Relaxed structures: P63/mmc AgAlO2(11-20) on C2/c Nb2O5(001)

1 cell of AgAlO2(11-20) on 2 of Nb2O5(001), with [1-100] along [010]; the film is strained by +4.5% and −2.0% in the plane and +0.2% along its normal. The learned potential PET-MAD placed the film on the substrate, for up to three pairs of terminations. DFT then relaxed up to 6 Å on each side of the interface, with the rest of the substrate held and the rest of the film rigid, and the same atoms of each slab alone.

The interface (26 Ag, 26 Al, 28 Nb and 122 O atoms), relaxed in r2SCAN+rVV10:
202
Lattice="4.868 0 0 0 12.77 0 0 0 51.2" pbc="T T F"
O 4.671 0.32 6.782
O 2.237 6.705 6.782
O 2.279 1.423 7.729
O 4.713 7.808 7.729
O 0.837 4.542 7.936
O 3.271 10.927 7.936
Nb 3.737 0.073 8.178
Nb 1.303 6.458 8.178
Nb 1.222 2.748 8.526
Nb 3.656 9.133 8.526
O 4.513 1.913 9.083
O 2.079 8.298 9.083
O 2.74 5.799 9.487
O 0.306 12.184 9.487
O 2.129 3 10.026
O 4.563 9.386 10.026
O 2.753 0.402 10.435
O 0.319 6.787 10.435
O 4.367 3.965 11.019
Nb 3.683 5.736 11.047
O 1.933 10.35 11.019
Nb 1.25 12.121 11.047
Nb 3.684 2.138 11.113
Nb 1.25 8.523 11.113
O 0.351 1.166 11.743
O 2.785 7.551 11.743
O 2.153 5.054 12.251
O 4.587 11.439 12.251
O 2.71 2.166 12.611
O 0.276 8.551 12.611
O 4.516 6.043 13.121
O 2.082 12.428 13.121
Nb 1.175 1.456 13.777
O 0.486 3.24 13.774
Nb 1.175 5.024 13.77
Nb 3.609 7.841 13.777
O 2.92 9.625 13.774
Nb 3.609 11.409 13.77
O 4.516 0.438 14.426
O 2.082 6.823 14.426
O 2.71 4.315 14.936
O 0.276 10.7 14.936
O 2.158 1.446 15.288
O 4.592 7.831 15.288
O 0.352 5.323 15.798
O 2.786 11.708 15.798
Nb 3.693 4.304 16.447
Nb 1.259 10.689 16.447
Nb 3.693 0.736 16.454
O 4.382 2.52 16.451
Nb 1.259 7.121 16.454
O 1.948 8.905 16.451
O 2.786 6.103 17.103
O 0.352 12.488 17.103
O 2.158 3.595 17.613
O 4.592 9.98 17.613
O 2.71 0.726 17.965
O 0.276 7.111 17.965
O 4.516 4.603 18.476
O 2.082 10.988 18.476
Nb 1.175 0.016 19.132
O 0.486 1.8 19.128
Nb 1.175 3.584 19.124
Nb 3.609 6.401 19.132
O 2.92 8.185 19.128
Nb 3.609 9.969 19.124
O 2.082 5.382 19.78
O 4.516 11.768 19.78
O 2.687 2.874 20.294
O 0.292 9.243 20.314
O 4.6 6.413 20.637
O 2.166 12.761 20.631
O 0.335 3.892 21.16
O 2.809 10.256 21.166
O 4.397 1.1 21.739
Nb 3.671 2.891 21.805
Nb 1.233 5.705 21.828
Nb 1.267 9.258 21.821
Nb 3.758 12.09 21.773
O 1.984 7.464 21.86
O 2.774 4.707 22.409
O 0.4 11.071 22.413
O 2.216 2.095 23.01
O 4.737 8.484 23.096
O 2.772 12.097 23.307
O 0.237 5.723 23.355
O 4.446 3.177 23.819
O 2.194 9.598 23.917
O 0.425 0.47 24.361
Nb 1.165 2.328 24.458
Nb 1.26 11.597 24.482
Nb 3.588 5.017 24.556
Nb 3.694 8.748 24.567
O 1.934 4.13 24.785
O 3.116 6.872 25.042
O 4.756 10.361 24.971
O 4.188 4.486 26.138
O 2.135 11.941 26.057
O 1.821 1.928 26.239
O 3.709 8.702 26.604
Al 2.689 0.65 27.111
Ag 1.35 4.331 27.092
O 1.103 6.592 27.136
O 4.356 0.103 27.245
Al 2.644 7.404 27.18
Ag 4.197 10.747 27.19
Ag 3.651 4.211 28.472
O 3.572 6.528 28.487
Ag 1.791 10.633 28.516
O 1.801 0.118 28.607
O 3.504 2.033 28.571
Al 0.358 7.314 28.611
O 1.857 8.457 28.588
Al 0.139 0.93 28.684
Ag 1.143 4.251 29.95
Al 2.653 1.134 30.011
O 1.021 2.076 29.963
O 1.133 6.44 30.041
Al 2.728 7.502 30.008
O 4.355 8.432 29.953
Ag 4.268 10.628 29.991
O 4.247 0.064 30.103
O 1.853 0.135 31.447
O 3.485 2.12 31.438
Ag 3.535 4.312 31.395
O 3.526 6.505 31.43
Al 0.276 7.492 31.446
O 1.894 8.49 31.428
Ag 1.856 10.705 31.417
Al 0.234 1.113 31.465
O 4.309 0.132 32.873
Al 2.687 1.123 32.872
O 1.067 2.115 32.872
Ag 1.07 4.314 32.872
O 1.065 6.516 32.873
Al 2.69 7.507 32.872
O 4.313 8.498 32.873
Ag 4.307 10.699 32.872
O 1.875 0.132 34.31
Al 0.253 1.123 34.309
O 3.501 2.115 34.309
Ag 3.504 4.314 34.309
O 3.499 6.516 34.31
Al 0.256 7.507 34.309
O 1.879 8.498 34.31
Ag 1.873 10.699 34.309
O 4.309 0.132 35.747
Al 2.687 1.123 35.746
O 1.067 2.115 35.746
Ag 1.07 4.314 35.746
O 1.065 6.516 35.747
Al 2.69 7.507 35.746
O 4.313 8.498 35.746
Ag 4.307 10.699 35.746
O 1.875 0.132 37.184
Al 0.253 1.123 37.184
O 3.501 2.115 37.183
Ag 3.504 4.314 37.183
O 3.499 6.516 37.184
Al 0.256 7.507 37.183
O 1.879 8.498 37.184
Ag 1.873 10.699 37.183
O 4.309 0.132 38.621
Al 2.687 1.123 38.62
O 1.067 2.115 38.62
Ag 1.07 4.314 38.62
O 1.065 6.516 38.621
Al 2.69 7.507 38.62
O 4.313 8.498 38.62
Ag 4.307 10.699 38.62
O 1.87 0.126 40.044
O 3.505 2.12 40.043
O 3.506 6.511 40.044
O 1.875 8.504 40.044
Al 0.254 1.126 40.072
Ag 3.52 4.317 40.068
Al 0.256 7.51 40.072
Ag 1.859 10.701 40.068
Al 2.688 1.125 41.428
Al 2.69 7.51 41.428
O 4.29 0.14 41.501
O 1.088 2.108 41.503
Ag 1.112 4.318 41.521
O 1.089 6.524 41.502
O 4.292 8.494 41.502
Ag 4.269 10.702 41.522
O 1.808 0.103 42.901
O 3.569 2.148 42.902
O 3.569 6.487 42.904
O 1.811 8.531 42.901
Al 0.254 1.125 43.039
Ag 3.582 4.319 42.971
Al 0.256 7.51 43.037
Ag 1.8 10.703 42.972
Al 2.689 1.125 44.105
Al 2.69 7.509 44.106
O 4.119 0.119 44.382
O 1.259 2.127 44.389
Ag 1.224 4.317 44.442
O 1.258 6.507 44.387
O 4.122 8.511 44.388
Ag 4.16 10.701 44.441

The strained slab of P63/mmc AgAlO2(11-20) alone (26 Ag, 26 Al and 52 O atoms), relaxed in r2SCAN+rVV10:
104
Lattice="4.868 0 0 0 12.77 0 0 0 30.72" pbc="T T F"
O 4.128 0.133 6.72
O 1.266 2.13 6.719
Ag 1.216 4.324 6.668
O 1.268 6.519 6.719
O 4.13 8.515 6.719
Ag 4.181 10.709 6.669
Al 2.697 1.132 7.001
Al 2.699 7.517 7
Al 0.263 1.132 8.076
Ag 3.585 4.324 8.141
Al 0.265 7.517 8.076
Ag 1.812 10.709 8.141
O 1.821 0.11 8.209
O 3.574 2.154 8.208
O 3.575 6.495 8.208
O 1.822 8.539 8.208
O 4.301 0.144 9.602
O 1.093 2.119 9.602
Ag 1.119 4.324 9.585
O 1.094 6.529 9.602
O 4.303 8.504 9.602
Ag 4.277 10.709 9.585
Al 2.697 1.132 9.678
Al 2.699 7.517 9.677
Al 0.263 1.132 11.038
Ag 3.529 4.324 11.042
Al 0.265 7.516 11.038
Ag 1.867 10.709 11.043
O 1.88 0.135 11.06
O 3.514 2.129 11.06
O 3.515 6.52 11.06
O 1.882 8.513 11.06
O 4.318 0.141 12.486
Al 2.696 1.132 12.486
O 1.076 2.124 12.486
Ag 1.079 4.323 12.485
O 1.074 6.524 12.487
Al 2.699 7.516 12.486
O 4.322 8.507 12.486
Ag 4.316 10.708 12.486
O 1.884 0.141 13.923
Al 0.262 1.132 13.923
O 3.51 2.124 13.923
Ag 3.513 4.323 13.922
O 3.508 6.524 13.924
Al 0.265 7.516 13.923
O 1.888 8.507 13.923
Ag 1.882 10.708 13.923
O 4.318 0.141 15.36
Al 2.696 1.132 15.36
O 1.076 2.124 15.36
Ag 1.079 4.323 15.359
O 1.074 6.524 15.361
Al 2.699 7.516 15.36
O 4.322 8.507 15.36
Ag 4.316 10.708 15.36
O 1.884 0.141 16.797
Al 0.262 1.132 16.797
O 3.51 2.124 16.797
Ag 3.513 4.323 16.796
O 3.508 6.524 16.798
Al 0.265 7.516 16.797
O 1.888 8.507 16.797
Ag 1.882 10.708 16.797
O 4.318 0.141 18.235
Al 2.696 1.132 18.234
O 1.076 2.124 18.234
Ag 1.079 4.323 18.233
O 1.074 6.524 18.235
Al 2.699 7.516 18.234
O 4.322 8.507 18.234
Ag 4.316 10.708 18.234
O 1.879 0.135 19.657
Al 0.263 1.135 19.686
O 3.514 2.128 19.657
Ag 3.529 4.326 19.681
O 3.515 6.52 19.657
Al 0.265 7.518 19.686
O 1.884 8.513 19.657
Ag 1.868 10.71 19.682
Al 2.697 1.133 21.041
Al 2.699 7.519 21.041
O 4.299 0.148 21.115
O 1.097 2.117 21.116
Ag 1.121 4.327 21.135
O 1.097 6.533 21.116
O 4.301 8.503 21.116
Ag 4.277 10.711 21.135
O 1.817 0.112 22.515
O 3.578 2.157 22.516
O 3.578 6.495 22.517
O 1.82 8.54 22.515
Ag 3.591 4.327 22.585
Ag 1.808 10.712 22.586
Al 0.263 1.134 22.652
Al 0.265 7.519 22.651
Al 2.698 1.133 23.719
Al 2.699 7.518 23.72
O 4.128 0.128 23.996
O 1.268 2.135 24.003
O 1.267 6.516 24
O 4.131 8.52 24.002
Ag 1.233 4.326 24.056
Ag 4.168 10.71 24.055
